Relaxed structures from a DFT study of the Si vacancy at the C core of the basal 90° Shockley partial in SiC (P63mc)

They can include metastable forms and reference structures, such as a clean host or a free molecule. Learned potentials proposed many of the starting structures, and made any amorphous part.

The defect in the dipole's cell (C448Si447, charge +2, net moment 2 μB), relaxed in r2SCAN:
895
Lattice="19.5527 -20.1928 -1.5565 17.7566 20.1928 1.5522 0 0 12.3107" pbc="T T T"
Si 9.028 -2.372 -0.166
C 8.899 -5.5 -0.064
C 17.575 -17.965 -0.011
Si 19.367 -17.339 -0.005
C 19.451 -15.448 -0.007
Si 15.938 -14.795 -0.009
Si 21.239 -14.82 -0.006
C 15.969 -12.907 -0.01
C 21.281 -12.919 -0.008
Si 14.205 -12.278 -0.011
Si 19.51 -12.287 -0.009
Si 24.848 -12.302 -0.013
C 14.205 -10.406 -0.013
C 19.521 -10.396 -0.01
C 24.864 -10.393 -0.01
Si 12.431 -9.797 -0.016
Si 17.743 -9.768 -0.011
Si 23.082 -9.753 -0.009
Si 28.433 -9.761 -0.012
C 12.415 -7.923 -0.022
C 17.723 -7.875 -0.012
C 23.076 -7.842 -0.008
C 28.443 -7.831 -0.007
Si 8.886 -7.355 -0.036
Si 14.178 -7.298 -0.015
Si 19.492 -7.243 -0.01
Si 24.858 -7.199 -0.007
Si 30.236 -7.209 -0.015
C 14.141 -5.423 -0.014
C 19.439 -5.351 -0.009
C 24.831 -5.285 -0.003
C 30.262 -5.289 -0.02
Si 10.658 -4.911 -0.022
Si 5.419 -4.803 -0.022
Si 15.883 -4.758 -0.01
Si 21.203 -4.707 -0.01
Si 32.084 -4.693 -0.011
Si 26.62 -4.623 0.03
C 10.684 -3.078 -0.012
C 5.511 -2.911 -0.019
C 15.78 -2.864 -0.005
C 21.087 -2.811 -0.013
C 32.164 -2.785 -0.015
Si 13.997 -2.274 0.002
Si 3.801 -2.233 0.011
Si 19.266 -2.2 -0.008
Si 24.648 -2.123 0.011
Si 30.377 -2.116 -0.027
C 13.728 -0.385 0.006
C 19.051 -0.314 -0.006
C 36.008 -0.303 -0.002
C 26.567 -2.685 0.087
C 4.072 -0.341 0.075
Si 11.902 0.192 0.095
Si 5.941 0.258 0.124
Si 27.182 0.545 0.353
C 8.106 -2.998 1.361
Si 25.066 0.538 1.417
C 20.227 -17.978 1.537
Si 22.032 -17.356 1.543
C 22.115 -15.462 1.536
C 16.803 -15.433 1.529
Si 18.582 -14.807 1.531
Si 23.912 -14.841 1.533
C 13.324 -12.885 1.528
C 18.622 -12.913 1.53
C 23.951 -12.932 1.529
Si 16.856 -12.283 1.528
Si 22.175 -12.291 1.53
C 11.549 -10.413 1.525
C 16.861 -10.401 1.527
C 22.19 -10.391 1.53
C 27.539 -10.404 1.527
Si 9.773 -9.809 1.522
Si 15.086 -9.783 1.526
Si 20.408 -9.761 1.529
Si 25.759 -9.751 1.529
C 9.767 -7.944 1.509
C 15.067 -7.901 1.524
C 20.392 -7.861 1.529
C 25.762 -7.829 1.531
Si 11.535 -7.338 1.524
Si 16.828 -7.262 1.527
Si 22.168 -7.225 1.53
Si 27.55 -7.19 1.536
C 11.519 -5.477 1.528
C 6.272 -5.44 1.513
C 16.777 -5.376 1.529
C 22.12 -5.329 1.531
C 27.558 -5.268 1.546
Si 8.047 -4.865 1.456
Si 13.261 -4.818 1.529
Si 18.53 -4.729 1.53
Si 23.893 -4.678 1.533
Si 29.385 -4.661 1.533
C 2.899 -2.864 1.54
C 13.199 -2.938 1.54
C 18.414 -2.834 1.531
C 23.778 -2.78 1.534
C 29.454 -2.76 1.533
Si 11.431 -2.384 1.538
Si 6.403 -2.342 1.519
Si 16.612 -2.223 1.537
Si 21.939 -2.177 1.531
Si 33.118 -2.178 1.529
C 16.373 -0.337 1.545
C 21.695 -0.293 1.527
C 33.353 -0.282 1.507
Si 19.89 0.329 1.535
Si 35.162 0.338 1.529
Si 29.929 0.401 1.518
C 14.365 2.164 1.545
C 19.721 2.22 1.539
C 8.858 2.328 1.507
Si 10.699 2.701 1.538
Si 16.143 2.815 1.542
Si 21.463 2.869 1.538
Si 31.858 2.897 1.544
C 10.671 4.636 1.536
C 5.241 4.707 1.545
C 16.058 4.705 1.541
C 21.392 4.751 1.543
C 31.918 4.779 1.544
Si 7.045 5.326 1.524
Si 12.454 5.301 1.542
Si 17.83 5.353 1.541
Si 23.142 5.408 1.549
Si 28.424 5.46 1.547
C 7.072 7.24 1.534
C 12.437 7.216 1.542
C 17.793 7.248 1.542
C 23.117 7.285 1.545
C 28.424 7.322 1.542
Si 10.651 7.853 1.541
Si 16.008 7.866 1.543
Si 21.339 7.891 1.543
Si 26.649 7.918 1.546
C 10.657 9.771 1.544
C 16.005 9.762 1.544
C 21.33 9.77 1.541
C 26.644 9.778 1.536
Si 14.229 10.399 1.545
Si 19.558 10.398 1.543
Si 24.868 10.386 1.538
C 14.253 12.308 1.548
C 19.577 12.291 1.544
C 24.87 12.256 1.533
Si 16.043 12.928 1.547
Si 21.352 12.904 1.541
C 16.1 14.824 1.55
C 21.4 14.789 1.542
Si 17.896 15.45 1.55
Si 27.659 -2.103 1.601
C 11.225 -0.557 1.605
C 1.351 -0.314 1.552
Si 3.157 0.31 1.569
Si 14.541 0.274 1.572
C 3.346 2.2 1.557
C 30.081 2.289 1.556
C 24.912 2.384 1.55
Si 5.166 2.812 1.558
Si 26.661 2.998 1.598
C 26.662 4.847 1.571
C 18.009 17.348 1.556
Si 16.258 17.993 1.554
C 28.154 -0.242 1.716
C 6.834 -0.494 1.771
C 8.188 -0.494 2.56
Si 8.852 -2.323 2.897
Si 8.884 -7.343 3.043
C 8.884 -5.48 3.016
Si 24.683 -2.125 3.043
C 30.8 -0.251 3.017
C 24.409 -0.239 3.002
Si 22.546 0.363 3.048
Si 7.888 2.796 3.038
C 17.571 -17.965 3.068
Si 19.363 -17.339 3.073
C 19.449 -15.448 3.071
Si 15.948 -14.783 3.069
Si 21.236 -14.819 3.073
C 15.975 -12.9 3.068
C 21.28 -12.918 3.07
Si 14.208 -12.28 3.068
Si 19.509 -12.287 3.069
Si 24.848 -12.3 3.067
C 14.208 -10.409 3.066
C 19.52 -10.396 3.069
C 24.864 -10.391 3.069
Si 12.434 -9.801 3.063
Si 17.742 -9.769 3.067
Si 23.082 -9.752 3.069
Si 28.432 -9.758 3.069
C 12.422 -7.934 3.058
C 17.722 -7.877 3.067
C 23.076 -7.842 3.069
C 28.443 -7.829 3.076
Si 14.18 -7.297 3.064
Si 19.491 -7.243 3.068
Si 24.859 -7.199 3.07
Si 30.236 -7.208 3.077
C 14.143 -5.422 3.066
C 19.438 -5.353 3.069
C 24.833 -5.287 3.069
C 30.264 -5.289 3.085
Si 10.626 -4.853 3.054
Si 5.419 -4.806 3.06
Si 15.882 -4.755 3.069
Si 21.201 -4.709 3.069
Si 32.09 -4.7 3.075
Si 26.622 -4.625 3.075
C 10.59 -2.968 3.063
C 5.515 -2.92 3.063
C 15.778 -2.86 3.075
C 21.083 -2.815 3.069
C 32.181 -2.801 3.08
C 26.573 -2.689 3.075
Si 13.989 -2.262 3.082
Si 3.796 -2.24 3.076
Si 19.265 -2.201 3.071
Si 30.409 -2.121 3.071
C 13.685 -0.38 3.128
C 3.994 -0.34 3.104
C 19.043 -0.316 3.067
C 36.002 -0.302 3.077
Si 0.506 0.324 3.094
Si 17.237 0.309 3.076
Si 32.561 0.366 3.057
C 11.635 2.093 3.088
C 6.049 2.159 3.09
C 17.063 2.2 3.076
C 22.352 2.248 3.079
C 32.705 2.255 3.078
C 27.524 2.375 3.145
Si 13.434 2.769 3.086
Si 18.819 2.843 3.075
Si 24.066 2.934 3.1
Si 34.484 2.873 3.079
Si 29.276 3.001 3.09
C 7.929 4.696 3.065
C 13.364 4.669 3.081
C 18.735 4.729 3.079
C 24.028 4.802 3.098
C 29.297 4.849 3.082
Si 9.748 5.285 3.073
Si 15.147 5.329 3.081
Si 20.495 5.376 3.081
Si 25.779 5.449 3.104
Si 31.068 5.436 3.082
C 9.755 7.212 3.079
C 15.116 7.233 3.082
C 20.46 7.264 3.081
C 25.768 7.313 3.089
Si 7.974 7.87 3.078
Si 13.329 7.856 3.082
Si 18.679 7.879 3.08
Si 23.992 7.907 3.084
Si 29.309 7.918 3.081
C 13.33 9.764 3.084
C 18.672 9.766 3.081
C 23.984 9.773 3.078
Si 11.553 10.418 3.083
Si 16.898 10.398 3.082
Si 22.212 10.396 3.08
C 11.57 12.343 3.087
C 16.922 12.298 3.084
C 22.223 12.278 3.079
Si 13.368 12.949 3.085
Si 18.703 12.92 3.084
Si 23.997 12.876 3.072
C 18.76 14.811 3.086
C 13.414 14.851 3.086
Si 20.545 15.432 3.083
Si 15.225 15.466 3.088
C 15.33 17.366 3.09
Si 18.917 17.981 3.095
Si 11.771 0.195 3.184
Si 5.782 0.274 3.156
Si 27.862 0.569 3.429
Si 8.34 0.277 4.321
Si 8.028 -4.859 4.549
C 8.071 -2.99 4.482
Si 29.981 0.541 4.488
C 8.776 2.121 4.536
C 20.225 -17.978 4.612
Si 22.029 -17.354 4.619
C 22.112 -15.461 4.612
C 16.801 -15.436 4.608
Si 18.581 -14.809 4.61
Si 23.909 -14.839 4.609
C 13.321 -12.892 4.607
C 18.621 -12.914 4.609
C 23.949 -12.931 4.606
Si 16.856 -12.283 4.608
Si 22.174 -12.291 4.608
C 11.549 -10.413 4.602
C 16.861 -10.401 4.607
C 22.19 -10.391 4.608
C 27.538 -10.403 4.606
Si 9.773 -9.81 4.596
Si 15.087 -9.781 4.605
Si 20.408 -9.76 4.607
Si 25.759 -9.75 4.608
C 9.768 -7.945 4.581
C 15.067 -7.899 4.604
C 20.394 -7.859 4.607
C 25.761 -7.827 4.61
Si 11.534 -7.333 4.588
Si 16.828 -7.261 4.605
Si 22.171 -7.222 4.608
Si 27.545 -7.18 4.615
C 6.265 -5.453 4.592
C 11.516 -5.469 4.582
C 16.778 -5.376 4.607
C 22.128 -5.324 4.608
C 27.536 -5.244 4.625
Si 13.257 -4.811 4.601
Si 18.531 -4.729 4.608
Si 23.904 -4.671 4.607
Si 29.34 -4.611 4.61
C 2.901 -2.859 4.617
C 13.191 -2.929 4.61
C 18.416 -2.835 4.61
C 23.812 -2.765 4.599
C 29.337 -2.633 4.606
Si 11.428 -2.379 4.623
Si 6.388 -2.286 4.606
Si 16.617 -2.222 4.612
Si 21.951 -2.175 4.601
Si 33.129 -2.178 4.61
C 1.365 -0.315 4.64
C 16.402 -0.335 4.615
C 21.698 -0.293 4.58
C 33.357 -0.284 4.607
Si 14.59 0.282 4.628
Si 19.888 0.329 4.598
Si 35.161 0.338 4.618
Si 25.114 0.394 4.594
C 3.358 2.195 4.643
C 14.388 2.174 4.616
C 19.717 2.22 4.613
C 24.955 2.287 4.629
C 30.134 2.386 4.622
Si 10.67 2.694 4.604
Si 5.182 2.8 4.648
Si 16.154 2.822 4.616
Si 21.457 2.869 4.615
Si 31.891 2.938 4.619
C 10.648 4.623 4.616
C 5.245 4.702 4.631
C 16.066 4.71 4.618
C 21.39 4.752 4.619
C 26.66 4.835 4.646
C 31.937 4.806 4.62
Si 7.046 5.329 4.616
Si 12.447 5.296 4.618
Si 17.835 5.356 4.618
Si 23.136 5.419 4.625
Si 28.423 5.449 4.63
C 7.072 7.244 4.62
C 12.432 7.214 4.62
C 17.796 7.251 4.62
C 23.113 7.292 4.622
C 28.424 7.315 4.622
Si 10.651 7.857 4.618
Si 16.01 7.869 4.619
Si 21.337 7.894 4.62
Si 26.65 7.916 4.625
C 10.657 9.774 4.622
C 16.006 9.764 4.621
C 21.328 9.771 4.618
C 26.643 9.775 4.614
Si 14.229 10.403 4.621
Si 19.557 10.399 4.62
Si 24.868 10.387 4.615
C 14.253 12.311 4.624
C 19.576 12.29 4.621
C 24.869 12.258 4.61
Si 16.043 12.93 4.623
Si 21.351 12.903 4.619
C 16.099 14.826 4.625
C 21.399 14.788 4.619
Si 17.896 15.452 4.626
C 18.009 17.351 4.632
Si 16.256 17.994 4.63
Si 27.385 -2.074 4.668
C 6.597 -0.385 4.7
Si 3.184 0.305 4.667
Si 26.664 2.979 4.671
C 11.019 -0.546 4.827
C 26.893 -0.234 4.78
C 9.489 -0.543 5.499
Si 8.982 -2.378 5.96
C 17.574 -17.966 6.144
C 19.45 -15.449 6.149
Si 15.938 -14.795 6.146
C 15.969 -12.907 6.145
C 21.28 -12.919 6.148
Si 14.205 -12.278 6.144
Si 19.51 -12.287 6.147
Si 24.849 -12.304 6.144
C 14.205 -10.407 6.142
C 19.521 -10.396 6.146
C 24.864 -10.395 6.146
Si 12.431 -9.796 6.14
Si 17.744 -9.768 6.145
Si 23.083 -9.753 6.146
Si 28.433 -9.758 6.145
C 12.417 -7.924 6.134
C 17.724 -7.876 6.144
C 23.077 -7.843 6.147
C 28.443 -7.83 6.149
Si 8.885 -7.353 6.116
Si 14.177 -7.291 6.141
Si 19.492 -7.243 6.146
Si 24.858 -7.198 6.149
Si 30.236 -7.208 6.141
C 8.894 -5.5 6.086
C 14.138 -5.414 6.143
C 19.44 -5.352 6.146
C 30.263 -5.289 6.136
Si 10.65 -4.893 6.131
Si 5.413 -4.809 6.129
Si 15.882 -4.754 6.145
Si 21.204 -4.708 6.146
Si 32.084 -4.693 6.145
C 10.656 -3.059 6.141
C 5.497 -2.921 6.129
C 21.089 -2.811 6.143
C 32.164 -2.785 6.14
Si 19.27 -2.2 6.146
Si 30.377 -2.116 6.128
C 19.056 -0.314 6.148
C 24.249 -0.26 6.104
C 30.643 -0.221 6.082
Si 22.489 0.357 6.13
Si 32.503 0.373 6.127
C 11.682 2.119 6.139
Si 7.939 2.748 6.118
Si 13.462 2.795 6.149
C 7.948 4.662 6.145
Si 23.994 12.871 6.15
Si 19.366 -17.34 6.15
Si 21.237 -14.82 6.151
C 24.831 -5.285 6.153
Si 26.62 -4.623 6.185
C 15.782 -2.862 6.151
C 26.566 -2.684 6.242
Si 14 -2.261 6.15
Si 3.794 -2.235 6.164
Si 24.647 -2.122 6.166
C 13.787 -0.372 6.171
C 4.053 -0.341 6.228
C 36.009 -0.304 6.152
Si 11.996 0.227 6.204
Si 0.501 0.325 6.169
Si 17.242 0.31 6.157
C 6.089 2.152 6.198
C 17.064 2.202 6.157
C 22.344 2.248 6.151
C 32.695 2.255 6.156
C 27.512 2.356 6.222
Si 18.821 2.842 6.155
Si 24.061 2.938 6.151
Si 34.48 2.869 6.16
Si 29.267 2.953 6.176
C 13.377 4.686 6.156
C 18.737 4.729 6.158
C 24.025 4.803 6.158
C 29.29 4.82 6.168
Si 9.753 5.292 6.151
Si 15.156 5.338 6.156
Si 20.496 5.375 6.159
Si 25.778 5.446 6.178
Si 31.062 5.426 6.16
C 9.755 7.215 6.157
C 15.121 7.239 6.158
C 20.461 7.264 6.159
C 25.767 7.311 6.165
Si 7.975 7.873 6.158
Si 13.332 7.86 6.157
Si 18.68 7.879 6.159
Si 23.991 7.906 6.161
Si 29.309 7.918 6.159
C 13.333 9.765 6.16
C 18.672 9.766 6.159
C 23.984 9.773 6.155
Si 11.555 10.414 6.161
Si 16.898 10.399 6.16
Si 22.211 10.394 6.157
C 11.576 12.332 6.165
C 16.921 12.299 6.162
C 22.221 12.275 6.156
Si 13.371 12.946 6.165
Si 18.703 12.92 6.161
C 13.42 14.848 6.168
C 18.759 14.812 6.163
Si 20.545 15.434 6.161
Si 15.229 15.464 6.166
C 15.337 17.364 6.17
Si 18.919 17.982 6.173
Si 5.919 0.256 6.284
Si 27.18 0.545 6.509
Si 9.413 0.22 7.33
C 8.076 -3.023 7.507
Si 8.034 -4.875 7.605
Si 25.065 0.538 7.572
C 8.967 2.107 7.584
C 20.226 -17.979 7.692
Si 22.032 -17.358 7.697
C 22.113 -15.463 7.691
C 16.803 -15.434 7.685
Si 18.581 -14.807 7.686
Si 23.911 -14.845 7.686
C 13.323 -12.885 7.683
C 18.621 -12.913 7.685
C 23.949 -12.935 7.684
Si 16.856 -12.283 7.683
Si 22.175 -12.292 7.686
C 11.548 -10.412 7.68
C 16.861 -10.401 7.682
C 22.19 -10.392 7.685
C 27.54 -10.406 7.683
Si 9.773 -9.807 7.676
Si 15.086 -9.782 7.681
Si 20.408 -9.762 7.685
Si 25.76 -9.752 7.684
C 9.767 -7.941 7.663
C 15.068 -7.899 7.678
C 20.393 -7.862 7.685
C 25.763 -7.83 7.687
Si 11.535 -7.333 7.676
Si 16.829 -7.261 7.682
Si 22.168 -7.226 7.686
Si 27.55 -7.189 7.692
C 6.262 -5.45 7.668
C 11.518 -5.472 7.675
C 16.779 -5.375 7.683
C 22.121 -5.33 7.686
C 27.558 -5.268 7.702
Si 13.251 -4.797 7.677
Si 18.532 -4.729 7.685
Si 23.893 -4.678 7.689
Si 29.385 -4.661 7.689
C 2.897 -2.867 7.697
C 13.178 -2.904 7.687
C 18.419 -2.835 7.686
C 23.779 -2.781 7.689
C 29.454 -2.76 7.689
Si 6.373 -2.357 7.673
Si 11.411 -2.321 7.667
Si 16.62 -2.221 7.689
Si 21.94 -2.177 7.686
Si 33.118 -2.178 7.684
C 11.157 -0.429 7.722
C 1.346 -0.315 7.709
C 16.399 -0.335 7.704
C 21.695 -0.293 7.683
C 33.354 -0.283 7.662
Si 3.15 0.307 7.726
Si 14.585 0.283 7.72
Si 19.89 0.329 7.692
Si 35.163 0.337 7.684
Si 29.929 0.401 7.674
C 3.348 2.197 7.714
C 14.38 2.175 7.7
C 19.721 2.22 7.695
C 30.081 2.289 7.712
C 24.911 2.384 7.706
Si 5.173 2.806 7.711
Si 10.751 2.768 7.668
Si 16.152 2.822 7.697
Si 21.463 2.869 7.694
Si 31.858 2.897 7.699
C 5.242 4.704 7.703
C 10.685 4.664 7.69
C 16.064 4.711 7.697
C 21.392 4.751 7.699
C 26.662 4.847 7.726
C 31.918 4.779 7.699
Si 7.049 5.316 7.68
Si 12.467 5.319 7.695
Si 17.834 5.356 7.697
Si 23.142 5.408 7.705
Si 28.423 5.46 7.702
C 7.074 7.235 7.694
C 12.441 7.227 7.697
C 17.796 7.251 7.698
C 23.116 7.285 7.701
C 28.424 7.321 7.697
Si 10.653 7.856 7.697
Si 16.011 7.87 7.698
Si 21.339 7.89 7.698
Si 26.649 7.918 7.702
C 10.657 9.773 7.701
C 16.007 9.764 7.7
C 21.329 9.768 7.696
C 26.643 9.778 7.692
Si 14.229 10.401 7.701
Si 19.557 10.398 7.698
Si 24.867 10.386 7.693
C 14.253 12.309 7.703
C 19.575 12.289 7.699
C 24.868 12.255 7.687
Si 16.043 12.929 7.702
Si 21.349 12.901 7.696
C 16.1 14.825 7.705
C 21.395 14.785 7.696
Si 17.897 15.45 7.704
C 18.011 17.348 7.71
Si 16.259 17.993 7.708
Si 27.659 -2.103 7.756
Si 26.66 2.997 7.753
C 6.734 -0.519 7.904
C 28.154 -0.242 7.872
C 8.249 -0.512 8.565
Si 8.822 -2.35 9.041
Si 7.935 2.723 9.142
C 17.571 -17.965 9.223
Si 19.363 -17.339 9.228
C 19.448 -15.448 9.226
Si 15.948 -14.782 9.224
Si 21.236 -14.819 9.227
C 15.975 -12.9 9.224
C 21.279 -12.919 9.225
Si 14.208 -12.28 9.223
Si 19.509 -12.287 9.224
Si 24.851 -12.306 9.22
C 14.207 -10.408 9.22
C 19.52 -10.396 9.224
C 24.866 -10.396 9.223
Si 12.433 -9.8 9.217
Si 17.743 -9.769 9.222
Si 23.083 -9.754 9.224
Si 28.433 -9.76 9.224
C 12.422 -7.932 9.21
C 17.723 -7.877 9.222
C 23.077 -7.843 9.225
C 28.443 -7.83 9.231
Si 8.885 -7.34 9.197
Si 14.18 -7.295 9.214
Si 19.491 -7.243 9.223
Si 24.859 -7.2 9.225
Si 30.236 -7.209 9.233
C 8.884 -5.474 9.171
C 14.143 -5.416 9.211
C 19.438 -5.353 9.225
C 24.833 -5.288 9.225
C 30.264 -5.289 9.24
Si 5.417 -4.814 9.218
Si 10.629 -4.846 9.19
Si 15.884 -4.753 9.22
Si 21.202 -4.709 9.225
Si 32.09 -4.7 9.231
Si 26.622 -4.625 9.23
C 5.51 -2.934 9.229
C 10.591 -2.949 9.195
C 15.781 -2.858 9.225
C 21.083 -2.815 9.225
C 32.181 -2.801 9.235
C 26.573 -2.689 9.23
Si 13.997 -2.256 9.222
Si 3.791 -2.247 9.238
Si 19.266 -2.201 9.227
Si 24.683 -2.125 9.199
Si 30.409 -2.121 9.226
C 19.046 -0.316 9.227
C 30.8 -0.251 9.173
C 36.001 -0.303 9.233
C 24.408 -0.239 9.157
Si 17.243 0.31 9.238
Si 22.546 0.363 9.204
Si 32.561 0.366 9.212
C 6.066 2.131 9.235
C 11.661 2.121 9.238
C 17.064 2.202 9.236
C 22.351 2.248 9.234
C 32.705 2.255 9.234
Si 13.455 2.788 9.241
Si 18.82 2.844 9.233
Si 34.484 2.872 9.234
Si 29.276 3.001 9.245
C 7.951 4.639 9.199
C 13.373 4.68 9.236
C 18.736 4.73 9.235
C 29.296 4.849 9.237
Si 9.756 5.281 9.227
Si 15.154 5.335 9.237
Si 20.495 5.376 9.237
Si 31.068 5.436 9.237
C 9.755 7.207 9.236
C 15.119 7.237 9.237
C 20.461 7.264 9.237
C 25.768 7.313 9.244
Si 7.976 7.868 9.233
Si 13.331 7.859 9.239
Si 18.68 7.879 9.237
Si 23.991 7.907 9.239
Si 29.309 7.918 9.236
C 13.331 9.765 9.241
C 18.672 9.766 9.237
C 23.983 9.774 9.233
Si 11.553 10.418 9.24
Si 16.898 10.398 9.239
Si 22.211 10.394 9.235
C 11.57 12.343 9.242
C 16.921 12.298 9.241
C 22.22 12.275 9.234
Si 13.369 12.949 9.241
Si 18.702 12.919 9.239
Si 23.992 12.871 9.226
C 18.759 14.81 9.242
C 13.414 14.851 9.242
Si 20.544 15.429 9.239
Si 15.226 15.466 9.243
C 15.331 17.366 9.245
C 13.715 -0.372 9.27
C 3.974 -0.348 9.271
Si 5.757 0.243 9.301
Si 11.874 0.233 9.269
Si 0.504 0.323 9.252
C 27.524 2.375 9.3
Si 24.066 2.934 9.255
C 24.027 4.802 9.254
Si 25.779 5.449 9.26
Si 18.916 17.98 9.251
Si 27.862 0.569 9.583
Si 8.318 0.236 10.348
Si 29.981 0.541 10.644
C 9.768 -7.943 10.736
Si 11.534 -7.333 10.74
C 11.518 -5.465 10.729
Si 8.042 -4.859 10.712
C 8.09 -2.973 10.654
C 21.698 -0.293 10.738
Si 25.114 0.394 10.749
C 8.793 2.064 10.701
C 20.226 -17.977 10.766
Si 22.03 -17.353 10.771
C 22.114 -15.461 10.764
C 16.801 -15.435 10.763
Si 18.581 -14.808 10.766
Si 23.912 -14.842 10.76
C 13.321 -12.891 10.762
C 18.621 -12.914 10.764
C 23.95 -12.934 10.758
Si 16.856 -12.283 10.763
Si 22.175 -12.292 10.762
C 11.549 -10.412 10.756
C 16.861 -10.401 10.762
C 22.19 -10.392 10.763
C 27.538 -10.408 10.759
Si 9.774 -9.809 10.752
Si 15.086 -9.781 10.759
Si 20.409 -9.761 10.762
Si 25.76 -9.752 10.762
C 15.067 -7.898 10.756
C 20.394 -7.86 10.762
C 25.761 -7.828 10.765
Si 16.828 -7.262 10.76
Si 22.171 -7.223 10.763
Si 27.545 -7.181 10.77
C 6.273 -5.445 10.751
C 16.777 -5.375 10.761
C 22.127 -5.324 10.763
C 27.536 -5.244 10.781
Si 13.267 -4.825 10.752
Si 18.53 -4.729 10.763
Si 23.904 -4.671 10.763
Si 29.34 -4.611 10.765
C 2.901 -2.861 10.779
C 13.215 -2.94 10.756
C 18.414 -2.835 10.765
C 23.812 -2.765 10.755
C 29.337 -2.633 10.761
Si 11.46 -2.453 10.77
Si 6.392 -2.291 10.763
Si 16.615 -2.222 10.767
Si 21.951 -2.175 10.758
Si 33.129 -2.178 10.766
Si 27.386 -2.074 10.823
C 11.014 -0.584 10.844
C 6.623 -0.398 10.849
C 1.362 -0.316 10.801
C 16.394 -0.336 10.777
C 33.356 -0.284 10.763
Si 3.18 0.303 10.827
Si 14.581 0.281 10.785
Si 19.889 0.329 10.757
Si 35.16 0.338 10.774
C 3.36 2.192 10.795
C 14.384 2.171 10.778
C 19.717 2.22 10.771
C 24.955 2.287 10.785
C 30.134 2.386 10.777
Si 10.676 2.681 10.757
Si 5.187 2.788 10.79
Si 16.154 2.821 10.776
Si 21.458 2.869 10.771
Si 31.891 2.938 10.775
Si 26.664 2.979 10.826
C 10.648 4.609 10.771
C 5.248 4.69 10.779
C 16.064 4.709 10.775
C 21.39 4.752 10.775
C 26.66 4.835 10.802
C 31.936 4.806 10.775
Si 7.053 5.304 10.753
Si 12.446 5.291 10.773
Si 17.834 5.356 10.775
Si 23.136 5.42 10.781
Si 28.423 5.45 10.785
C 7.075 7.227 10.766
C 12.431 7.21 10.775
C 17.796 7.25 10.776
C 23.113 7.293 10.778
C 28.424 7.315 10.777
Si 10.65 7.853 10.775
Si 16.01 7.868 10.777
Si 21.337 7.893 10.776
Si 26.65 7.917 10.78
C 10.657 9.771 10.777
C 16.006 9.763 10.778
C 21.328 9.771 10.775
C 26.643 9.776 10.769
Si 14.229 10.402 10.778
Si 19.557 10.398 10.776
Si 24.868 10.388 10.771
C 14.253 12.31 10.78
C 19.575 12.289 10.778
C 24.87 12.26 10.765
Si 16.043 12.929 10.78
Si 21.35 12.901 10.774
C 16.099 14.825 10.781
C 21.396 14.784 10.776
Si 17.896 15.451 10.782
C 18.009 17.351 10.789
Si 16.256 17.993 10.787
C 26.894 -0.234 10.935
C 9.643 -0.71 11.216
C 30.642 -0.221 12.237
C 24.251 -0.26 12.26
Si 0.499 0.325 12.326
Si 17.234 0.308 12.316
Si 22.491 0.357 12.286
Si 32.502 0.373 12.283
C 6.077 2.143 12.35
C 11.644 2.071 12.298
C 17.061 2.2 12.315
C 22.345 2.248 12.306
C 32.695 2.256 12.312
Si 7.908 2.73 12.272
Si 13.444 2.772 12.308
Si 18.819 2.841 12.312
Si 24.062 2.938 12.307
Si 34.48 2.869 12.315
Si 29.267 2.953 12.331
C 7.943 4.657 12.289
C 13.364 4.667 12.312
C 18.735 4.727 12.314
C 24.026 4.804 12.313
C 29.291 4.82 12.323
Si 9.75 5.277 12.309
Si 15.148 5.328 12.312
Si 20.495 5.375 12.315
Si 25.779 5.446 12.333
Si 31.062 5.426 12.316
C 9.755 7.206 12.312
C 15.116 7.231 12.314
C 20.46 7.263 12.315
C 25.768 7.311 12.321
Si 7.975 7.866 12.308
Si 13.329 7.854 12.314
Si 18.679 7.878 12.315
Si 23.992 7.907 12.317
Si 29.309 7.919 12.314
C 13.332 9.761 12.315
C 18.672 9.766 12.315
C 23.984 9.774 12.311
Si 11.555 10.412 12.317
Si 16.898 10.398 12.316
Si 22.213 10.395 12.313
C 11.576 12.331 12.32
C 16.921 12.298 12.318
C 22.224 12.278 12.312
Si 13.371 12.946 12.321
Si 18.703 12.92 12.317
Si 23.998 12.873 12.306
C 13.42 14.848 12.323
C 18.759 14.812 12.32
Si 20.545 15.433 12.318
Si 15.228 15.464 12.322
C 15.336 17.364 12.326
Si 18.918 17.981 12.332
C 27.512 2.356 12.377
